Relaxed structures: I4/mmm In(101) on Fm-3m Au(110)

5 cells of In(101) on 4 of Au(110), with [1-3-1] along [1-10]; the film is strained by +1.4% and −1.0% in the plane and −0.1% along its normal. The learned potential PET-MAD placed the film on the substrate, for up to three pairs of terminations. DFT then relaxed up to 6 Å on each side of the interface, with the rest of the substrate held and the rest of the film rigid, and the same atoms of each slab alone.

The interface (Au32In25), relaxed in r2SCAN+rVV10:
57
Lattice="-5.8147 0 0 -2.9074 -8.2232 0 0 0 38.4" pbc="T T F"
Au -7.262 -6.171 7.675
Au -4.355 -6.171 7.675
Au -4.355 -2.059 7.675
Au -1.447 -2.059 7.675
Au -5.81 -4.115 8.934
Au -2.903 -4.115 8.934
Au -5.81 -0.004 8.934
Au -2.903 -0.004 8.934
Au -7.264 -6.169 10.518
Au -4.357 -6.169 10.518
Au -4.357 -2.057 10.518
Au -1.45 -2.057 10.518
Au -5.813 -4.111 11.932
Au -2.906 -4.111 11.932
Au -5.813 0.001 11.932
Au -2.906 0.001 11.932
Au -7.272 -6.163 13.391
Au -4.364 -6.156 13.396
Au -4.364 -2.054 13.391
Au -1.458 -2.063 13.396
Au -5.815 -8.211 14.831
Au -2.918 -4.106 14.849
Au -0.015 -0.006 14.823
Au -5.825 -4.104 14.858
Au -7.283 -6.121 16.291
Au -4.379 -6.145 16.341
Au -4.37 -2.086 16.296
Au -1.479 -2.063 16.347
Au -5.84 -8.204 17.712
Au -2.913 -8.216 17.68
Au -5.846 -4.084 17.84
Au -2.94 -4.127 17.803
In -7.294 -6.334 19.322
In -4.401 -1.87 19.315
In -4.378 -5.24 19.929
In -1.539 -2.986 19.933
In -1.435 -0.007 20.035
In -7.492 -6.582 22.393
In -4.591 -1.626 22.396
In -4.593 -4.897 22.826
In -1.692 -3.355 22.82
In -1.746 -0.023 22.891
In -3.647 -6.619 25.354
In -6.554 -4.974 25.354
In -3.647 -3.33 25.354
In -0.74 -1.685 25.354
In -3.647 -0.041 25.354
In -5.592 -6.609 27.979
In -2.685 -4.965 27.979
In -5.592 -3.32 27.979
In -2.685 -1.675 27.979
In -5.592 -0.031 27.979
In -7.531 -6.591 30.681
In -4.624 -4.947 30.681
In -1.716 -3.302 30.681
In -4.624 -1.657 30.681
In -1.716 -0.013 30.681

The strained slab of I4/mmm In(101) alone (In25), relaxed in r2SCAN+rVV10:
25
Lattice="-5.8147 0 0 -2.9074 -8.2232 0 0 0 24" pbc="T T F"
In -8.418 -8.175 6.615
In -5.511 -6.531 6.615
In -2.603 -4.886 6.615
In -5.511 -3.241 6.615
In -2.603 -1.597 6.616
In -4.651 -8.194 9.304
In -7.558 -6.549 9.304
In -4.651 -4.905 9.304
In -1.743 -3.26 9.304
In -4.651 -1.615 9.304
In -6.595 -8.213 11.986
In -3.687 -6.569 11.986
In -6.595 -4.924 11.986
In -3.687 -3.279 11.986
In -0.78 -1.635 11.986
In -8.54 -8.204 14.611
In -5.633 -6.559 14.611
In -2.725 -4.914 14.611
In -5.633 -3.27 14.611
In -2.725 -1.625 14.611
In -4.664 -8.185 17.314
In -7.572 -6.541 17.314
In -4.664 -4.896 17.314
In -1.757 -3.252 17.314
In -4.664 -1.607 17.314
